Relaxed structures from a DFT study of interstitial Cr at the perfect 60° dislocation in Si (Fd-3m)

They can include metastable forms and reference structures, such as a clean host or a free molecule. Learned potentials proposed many of the starting structures, and made any amorphous part.

The defect in the dipole's cell (CrSi576, charge +1, net moment 5 μB), relaxed in r2SCAN:
577
Lattice="18.2425 -18.9558 -1.0481 21.6862 18.9558 0.6063 0 0 15.3992" pbc="T T T"
Si 23.822 -0.403 -0.188
Si 25.953 0.466 -0.215
Si 17.627 -2.762 -0.062
Si 19.821 -16.202 0.009
Si 22.107 -15.403 0.022
Si 20.048 -6.723 0.05
Si 22.26 -5.927 0.048
Si 15.477 -3.598 0.006
Si 22.104 -3.561 -0.035
Si 24.313 -2.74 -0.017
Si 15.48 -15.432 0.068
Si 15.636 -13.081 0.135
Si 22.273 -13.035 0.071
Si 17.842 -12.25 0.088
Si 24.547 -12.273 0.111
Si 17.89 -9.891 0.106
Si 24.593 -9.878 0.108
Si 20.101 -9.086 0.081
Si 13.5 -6.832 0.144
Si 26.841 -6.654 0.121
Si 15.642 -5.95 0.086
Si 29.092 -3.314 0.14
Si 11.299 -3.178 0.142
Si 13.541 -9.15 0.174
Si 26.849 -9.08 0.167
Si 29.093 -5.767 0.187
Si 11.34 -9.879 0.341
Si 10.892 -0.93 0.33
Si 31.525 -2.642 0.359
Si 9.129 -6.14 0.481
Si 38.793 -0.426 0.513
Si 32.188 -0.329 0.473
Si 34.476 0.402 0.534
Si 6.914 -6.779 0.602
Si 9.144 -3.854 0.587
Si 34.944 2.735 0.73
Si 4.99 -2.746 0.755
Si 30.797 3.842 0.892
Si 33.026 6.77 0.878
Si 5.434 -0.411 0.969
Si 7.709 0.309 1.038
Si 1.144 0.411 0.974
Si 30.81 6.13 0.997
Si 29.032 0.919 1.07
Si 8.399 2.619 1.133
Si 28.598 9.872 1.137
Si 28.634 3.172 1.312
Si 10.842 3.288 1.341
Si 10.841 5.741 1.295
Si 26.436 6.823 1.323
Si 13.087 9.058 1.314
Si 26.399 9.142 1.302
Si 24.302 13.068 1.347
Si 17.675 5.912 1.43
Si 24.29 5.951 1.386
Si 13.094 6.632 1.358
Si 19.886 6.71 1.427
Si 19.836 9.073 1.398
Si 15.343 9.86 1.373
Si 22.046 9.88 1.373
Si 22.096 12.238 1.394
Si 15.391 12.255 1.373
Si 17.664 13.018 1.413
Si 24.457 15.419 1.418
Si 15.621 2.724 1.493
Si 22.303 2.75 1.536
Si 17.828 3.546 1.511
Si 24.445 3.602 1.456
Si 17.831 15.387 1.464
Si 20.116 16.187 1.475
Si 13.975 -0.458 1.673
Si 20.536 -0.415 1.723
Si 27.169 -0.315 1.73
Si 16.114 0.387 1.661
Si 22.712 0.409 1.725
Si 18.757 -15.399 1.946
Si 18.755 -3.569 1.879
Si 25.539 -3.504 1.941
Si 14.377 -2.808 1.926
Si 20.94 -2.762 1.868
Si 16.52 -16.238 1.97
Si 18.929 -13.039 2.002
Si 21.168 -12.239 1.997
Si 21.219 -9.871 2.006
Si 16.797 -9.097 2.036
Si 23.457 -9.083 2.023
Si 16.738 -6.744 2.012
Si 23.418 -6.703 1.985
Si 18.922 -5.929 1.967
Si 25.654 -5.89 2.022
Si 12.364 -3.906 2.046
Si 27.784 -2.623 2.003
Si 14.579 -12.259 2.068
Si 14.612 -9.923 2.095
Si 27.974 -9.925 2.111
Si 30.23 -6.625 2.136
Si 12.437 -6.188 2.122
Si 32.519 -5.885 2.246
Si 10.239 -9.159 2.304
Si 32.64 -3.498 2.286
Si 34.987 -2.764 2.349
Si 31.142 0.73 2.324
Si 10.231 -6.859 2.366
Si 35.498 -0.433 2.44
Si 8.125 -2.95 2.547
Si 37.768 0.381 2.456
Si 5.865 -5.961 2.551
Si 5.938 -3.635 2.648
Si 33.962 3.62 2.674
Si 10.846 -0.898 2.775
Si 31.753 2.953 2.768
Si 34.058 5.95 2.775
Si 2.187 -0.399 2.899
Si 4.476 0.405 2.937
Si 8.568 -0.669 2.959
Si 4.952 2.741 2.994
Si 29.722 6.836 2.972
Si 29.699 9.139 3.034
Si 7.298 3.463 3.06
Si 7.419 5.854 3.093
Si 27.555 6.067 3.23
Si 9.708 6.595 3.197
Si 11.962 9.897 3.221
Si 25.308 9.936 3.223
Si 12.149 2.623 3.321
Si 27.634 3.735 3.345
Si 14.285 5.875 3.304
Si 16.519 6.691 3.343
Si 23.186 6.734 3.313
Si 16.482 9.071 3.308
Si 23.135 9.087 3.291
Si 18.72 9.859 3.324
Si 18.773 12.227 3.335
Si 25.345 12.263 3.258
Si 21.013 13.029 3.33
Si 25.537 2.821 3.401
Si 14.395 3.493 3.382
Si 21.169 3.56 3.441
Si 21.004 5.919 3.359
Si 21.189 15.389 3.389
Si 23.432 16.22 3.371
Si 12.69 0.305 3.502
Si 18.989 2.747 3.458
Si 17.221 -0.425 3.628
Si 19.384 0.401 3.62
Si 23.9 -0.41 3.679
Si 26.051 0.503 3.662
Cr 28.696 0.884 3.713
Si 22.106 -3.558 3.815
Si 17.635 -2.767 3.795
Si 24.325 -2.751 3.839
Si 19.821 -16.198 3.86
Si 15.47 -15.429 3.903
Si 22.103 -15.396 3.871
Si 22.271 -13.03 3.92
Si 17.842 -12.251 3.936
Si 20.102 -9.086 3.929
Si 20.049 -6.721 3.896
Si 15.642 -5.955 3.942
Si 22.263 -5.925 3.897
Si 15.488 -3.601 3.851
Si 11.221 -2.998 3.856
Si 15.632 -13.075 3.973
Si 24.545 -12.269 3.958
Si 17.889 -9.89 3.954
Si 24.592 -9.876 3.956
Si 26.848 -9.08 4.015
Si 13.514 -6.869 4.049
Si 26.839 -6.655 3.97
Si 29.09 -5.771 4.031
Si 29.086 -3.319 3.985
Si 13.547 -9.179 4.054
Si 11.341 -9.897 4.197
Si 31.507 -2.645 4.195
Si 32.08 -0.314 4.239
Si 9.137 -6.095 4.319
Si 34.42 0.412 4.335
Si 6.923 -6.753 4.444
Si 9.136 -3.797 4.411
Si 38.802 -0.432 4.368
Si 5.014 -2.747 4.621
Si 34.928 2.738 4.565
Si 33.024 6.751 4.738
Si 1.131 0.417 4.818
Si 30.818 3.808 4.772
Si 5.534 -0.423 4.859
Si 30.808 6.105 4.864
Si 7.879 0.289 4.976
Si 8.432 2.625 4.994
Si 28.6 9.894 4.983
Si 10.847 5.746 5.15
Si 26.425 6.857 5.125
Si 26.396 9.17 5.124
Si 10.856 3.296 5.199
Si 24.293 5.952 5.233
Si 13.097 6.634 5.21
Si 13.089 9.058 5.165
Si 15.344 9.858 5.225
Si 22.047 9.88 5.225
Si 22.097 12.24 5.246
Si 15.393 12.25 5.225
Si 24.308 13.064 5.208
Si 15.61 2.724 5.341
Si 28.735 3.006 5.314
Si 24.434 3.598 5.321
Si 17.672 5.908 5.282
Si 19.884 6.707 5.281
Si 19.835 9.072 5.25
Si 17.666 13.014 5.263
Si 17.835 15.38 5.314
Si 24.472 15.418 5.281
Si 20.116 16.184 5.324
Si 22.292 2.754 5.378
Si 17.824 3.54 5.363
Si 13.843 -0.503 5.496
Si 16.01 0.376 5.496
Si 20.547 -0.417 5.555
Si 22.71 0.412 5.551
Si 18.76 -3.573 5.733
Si 20.942 -2.763 5.719
Si 27.257 -0.354 5.678
Si 16.507 -16.233 5.814
Si 18.75 -15.402 5.795
Si 21.165 -12.242 5.848
Si 23.415 -6.708 5.836
Si 18.93 -5.931 5.818
Si 12.292 -3.737 5.81
Si 25.539 -3.517 5.8
Si 14.379 -2.811 5.763
Si 18.925 -13.042 5.852
Si 14.598 -12.273 5.924
Si 21.216 -9.874 5.856
Si 16.803 -9.095 5.887
Si 23.455 -9.088 5.873
Si 16.747 -6.741 5.862
Si 12.388 -6.062 5.939
Si 25.651 -5.899 5.876
Si 27.794 -2.667 5.868
Si 14.631 -9.947 5.956
Si 27.975 -9.92 5.961
Si 30.231 -6.617 5.986
Si 10.241 -9.142 6.145
Si 32.518 -5.873 6.091
Si 32.643 -3.481 6.129
Si 10.221 -6.84 6.206
Si 34.988 -2.758 6.192
Si 31.397 0.661 6.248
Si 35.466 -0.422 6.259
Si 37.753 0.386 6.29
Si 5.882 -5.956 6.407
Si 8.186 -2.95 6.42
Si 29.117 0.875 6.43
Si 5.982 -3.626 6.512
Si 34.007 3.629 6.537
Si 31.818 2.948 6.639
Si 34.077 5.955 6.632
Si 2.167 -0.395 6.729
Si 4.437 0.417 6.747
Si 4.95 2.747 6.836
Si 29.711 6.855 6.816
Si 8.768 -0.726 6.917
Si 7.298 3.478 6.9
Si 7.418 5.865 6.938
Si 29.701 9.155 6.876
Si 27.509 6.166 7.045
Si 9.708 6.603 7.045
Si 27.559 3.879 7.13
Si 23.141 9.088 7.142
Si 11.963 9.903 7.07
Si 25.326 9.912 7.081
Si 25.362 12.25 7.113
Si 12.151 2.592 7.18
Si 25.545 2.794 7.241
Si 14.392 3.482 7.236
Si 14.282 5.868 7.157
Si 21.013 5.916 7.209
Si 16.516 6.686 7.194
Si 23.196 6.735 7.164
Si 16.479 9.066 7.158
Si 18.717 9.856 7.174
Si 18.77 12.224 7.186
Si 21.008 13.026 7.18
Si 21.181 15.386 7.238
Si 23.418 16.224 7.213
Si 18.993 2.747 7.308
Si 21.176 3.556 7.296
Si 17.219 -0.42 7.444
Si 12.753 0.278 7.425
Si 23.829 -0.407 7.508
Si 19.395 0.4 7.451
Si 25.966 0.453 7.496
Si 17.627 -2.762 7.638
Si 19.821 -16.201 7.709
Si 22.107 -15.403 7.722
Si 20.048 -6.723 7.75
Si 22.26 -5.928 7.748
Si 15.477 -3.597 7.706
Si 22.104 -3.563 7.665
Si 24.313 -2.744 7.686
Si 15.484 -15.431 7.767
Si 15.638 -13.08 7.835
Si 22.273 -13.035 7.771
Si 24.547 -12.273 7.811
Si 17.844 -12.25 7.788
Si 17.89 -9.89 7.806
Si 24.593 -9.878 7.808
Si 20.102 -9.087 7.781
Si 13.5 -6.831 7.844
Si 26.843 -6.654 7.823
Si 15.642 -5.95 7.786
Si 29.103 -3.316 7.849
Si 11.299 -3.178 7.842
Si 13.542 -9.149 7.874
Si 26.85 -9.079 7.867
Si 29.098 -5.768 7.889
Si 11.342 -9.877 8.041
Si 10.892 -0.93 8.03
Si 31.541 -2.636 8.056
Si 9.128 -6.14 8.181
Si 38.795 -0.426 8.215
Si 32.238 -0.328 8.17
Si 34.51 0.399 8.226
Si 6.913 -6.78 8.302
Si 9.144 -3.855 8.287
Si 34.951 2.735 8.431
Si 4.989 -2.746 8.455
Si 30.797 3.849 8.596
Si 33.028 6.773 8.58
Si 5.432 -0.411 8.669
Si 7.708 0.31 8.738
Si 1.145 0.412 8.674
Si 30.813 6.134 8.701
Si 8.399 2.619 8.833
Si 28.597 9.871 8.839
Si 29.05 0.91 8.888
Si 28.643 3.161 9.026
Si 10.841 3.288 9.041
Si 10.841 5.741 8.995
Si 26.439 6.816 9.022
Si 13.087 9.058 9.014
Si 26.4 9.136 8.999
Si 24.301 13.068 9.046
Si 17.675 5.912 9.13
Si 24.295 5.939 9.086
Si 13.094 6.632 9.058
Si 19.886 6.71 9.127
Si 19.836 9.073 9.098
Si 15.343 9.86 9.073
Si 22.046 9.88 9.073
Si 22.095 12.239 9.093
Si 15.391 12.255 9.073
Si 17.665 13.019 9.112
Si 24.456 15.42 9.117
Si 15.621 2.724 9.193
Si 22.305 2.746 9.235
Si 17.828 3.546 9.212
Si 24.452 3.586 9.166
Si 17.833 15.386 9.164
Si 20.117 16.187 9.175
Si 13.976 -0.458 9.373
Si 20.541 -0.415 9.42
Si 27.182 -0.305 9.447
Si 16.114 0.387 9.361
Si 22.718 0.405 9.425
Si 18.757 -15.399 9.646
Si 18.755 -3.569 9.579
Si 25.542 -3.504 9.643
Si 14.377 -2.808 9.626
Si 20.94 -2.763 9.567
Si 16.521 -16.238 9.671
Si 18.929 -13.039 9.702
Si 21.168 -12.239 9.697
Si 21.219 -9.871 9.706
Si 16.797 -9.097 9.736
Si 23.457 -9.083 9.722
Si 16.738 -6.744 9.711
Si 23.419 -6.704 9.685
Si 18.922 -5.929 9.667
Si 25.653 -5.889 9.723
Si 12.364 -3.906 9.746
Si 27.784 -2.618 9.701
Si 14.579 -12.26 9.767
Si 14.613 -9.923 9.795
Si 27.974 -9.925 9.811
Si 30.231 -6.625 9.838
Si 12.436 -6.188 9.822
Si 32.519 -5.883 9.946
Si 10.238 -9.159 10.004
Si 32.642 -3.497 9.987
Si 34.988 -2.763 10.05
Si 31.177 0.714 9.987
Si 10.231 -6.86 10.066
Si 35.505 -0.434 10.144
Si 8.125 -2.95 10.246
Si 37.772 0.381 10.159
Si 5.865 -5.961 10.251
Si 5.938 -3.635 10.348
Si 33.96 3.618 10.371
Si 10.846 -0.897 10.475
Si 31.755 2.942 10.462
Si 34.059 5.948 10.475
Si 2.185 -0.398 10.601
Si 4.475 0.405 10.638
Si 8.568 -0.669 10.659
Si 4.951 2.742 10.695
Si 29.718 6.834 10.674
Si 29.699 9.137 10.734
Si 7.298 3.463 10.76
Si 7.419 5.854 10.793
Si 27.55 6.058 10.931
Si 9.708 6.596 10.897
Si 11.962 9.898 10.921
Si 25.309 9.935 10.919
Si 12.149 2.623 11.021
Si 27.637 3.734 11.049
Si 14.286 5.875 11.004
Si 16.52 6.691 11.042
Si 23.188 6.731 11.01
Si 16.481 9.071 11.008
Si 23.136 9.085 10.989
Si 18.72 9.859 11.024
Si 18.773 12.228 11.035
Si 25.345 12.262 10.955
Si 21.012 13.03 11.029
Si 25.555 2.799 11.105
Si 14.396 3.493 11.082
Si 21.172 3.558 11.141
Si 21.006 5.917 11.057
Si 21.188 15.39 11.09
Si 23.432 16.22 11.072
Si 12.691 0.305 11.201
Si 18.991 2.747 11.157
Si 17.224 -0.425 11.327
Si 19.388 0.4 11.318
Si 23.919 -0.395 11.375
Si 26.082 0.49 11.369
Si 22.107 -3.557 11.513
Si 17.635 -2.767 11.494
Si 24.322 -2.743 11.536
Si 19.82 -16.198 11.561
Si 15.467 -15.431 11.603
Si 22.103 -15.396 11.571
Si 22.271 -13.03 11.62
Si 17.841 -12.252 11.635
Si 20.101 -9.086 11.629
Si 20.049 -6.721 11.596
Si 15.642 -5.956 11.641
Si 22.262 -5.924 11.596
Si 15.489 -3.602 11.551
Si 11.221 -2.998 11.556
Si 15.631 -13.077 11.672
Si 24.545 -12.269 11.658
Si 17.889 -9.891 11.654
Si 24.592 -9.876 11.656
Si 26.848 -9.079 11.715
Si 13.513 -6.87 11.749
Si 26.838 -6.654 11.67
Si 29.089 -5.767 11.732
Si 29.081 -3.316 11.683
Si 13.546 -9.181 11.753
Si 11.339 -9.901 11.896
Si 31.504 -2.643 11.893
Si 32.069 -0.31 11.921
Si 9.137 -6.095 12.018
Si 34.408 0.41 12.031
Si 6.923 -6.753 12.144
Si 9.136 -3.796 12.111
Si 38.798 -0.431 12.074
Si 5.015 -2.747 12.321
Si 34.925 2.735 12.262
Si 33.018 6.747 12.436
Si 1.128 0.417 12.522
Si 30.806 3.792 12.467
Si 5.535 -0.423 12.559
Si 30.804 6.091 12.56
Si 7.879 0.289 12.676
Si 8.432 2.625 12.693
Si 28.6 9.894 12.682
Si 10.847 5.746 12.849
Si 26.423 6.863 12.821
Si 26.394 9.173 12.822
Si 10.857 3.296 12.899
Si 24.294 5.95 12.93
Si 13.098 6.634 12.91
Si 13.089 9.058 12.866
Si 19.836 9.072 12.949
Si 15.344 9.859 12.925
Si 22.047 9.88 12.922
Si 22.097 12.24 12.945
Si 15.392 12.252 12.926
Si 24.308 13.063 12.907
Si 15.611 2.724 13.04
Si 28.715 2.997 12.995
Si 24.441 3.596 13.014
Si 17.673 5.908 12.981
Si 19.885 6.707 12.979
Si 17.665 13.015 12.964
Si 17.833 15.381 13.016
Si 24.473 15.418 12.98
Si 20.115 16.184 13.026
Si 22.298 2.753 13.078
Si 17.825 3.54 13.061
Si 13.845 -0.503 13.195
Si 16.011 0.376 13.195
Si 22.712 0.411 13.243
Si 20.55 -0.416 13.254
Si 18.76 -3.573 13.432
Si 20.943 -2.762 13.417
Si 27.235 -0.331 13.362
Si 16.503 -16.234 13.514
Si 18.747 -15.403 13.496
Si 21.164 -12.242 13.548
Si 23.414 -6.708 13.535
Si 18.93 -5.931 13.517
Si 12.292 -3.737 13.509
Si 25.536 -3.514 13.494
Si 14.379 -2.811 13.463
Si 18.924 -13.043 13.552
Si 14.596 -12.274 13.623
Si 21.215 -9.874 13.556
Si 16.802 -9.096 13.587
Si 23.454 -9.088 13.573
Si 16.746 -6.741 13.562
Si 12.388 -6.062 13.638
Si 25.649 -5.896 13.574
Si 27.783 -2.648 13.559
Si 14.63 -9.949 13.655
Si 27.974 -9.92 13.66
Si 30.229 -6.617 13.684
Si 10.242 -9.141 13.844
Si 32.516 -5.872 13.793
Si 32.636 -3.479 13.829
Si 10.222 -6.839 13.905
Si 34.982 -2.757 13.893
Si 31.376 0.658 13.935
Si 35.443 -0.418 13.963
Si 37.738 0.386 13.995
Si 29.092 0.881 14.021
Si 5.882 -5.956 14.106
Si 8.186 -2.95 14.12
Si 5.982 -3.626 14.212
Si 34.002 3.626 14.234
Si 31.814 2.942 14.331
Si 34.075 5.952 14.329
Si 2.168 -0.395 14.429
Si 4.438 0.416 14.447
Si 4.951 2.747 14.536
Si 29.711 6.855 14.511
Si 8.769 -0.726 14.616
Si 7.298 3.479 14.6
Si 7.418 5.865 14.638
Si 29.703 9.155 14.574
Si 27.505 6.184 14.746
Si 9.708 6.603 14.745
Si 27.568 3.902 14.806
Si 23.14 9.09 14.84
Si 11.962 9.903 14.77
Si 25.325 9.914 14.781
Si 25.363 12.25 14.813
Si 12.151 2.592 14.879
Si 25.553 2.812 14.941
Si 14.392 3.482 14.935
Si 14.282 5.867 14.856
Si 21.013 5.917 14.909
Si 16.516 6.686 14.893
Si 23.194 6.738 14.859
Si 16.48 9.066 14.858
Si 18.717 9.856 14.873
Si 18.77 12.224 14.886
Si 21.009 13.026 14.879
Si 21.181 15.385 14.938
Si 23.418 16.223 14.913
Si 18.993 2.747 15.007
Si 21.176 3.556 14.992
Si 17.22 -0.42 15.144
Si 12.754 0.278 15.124
Si 19.395 0.4 15.149
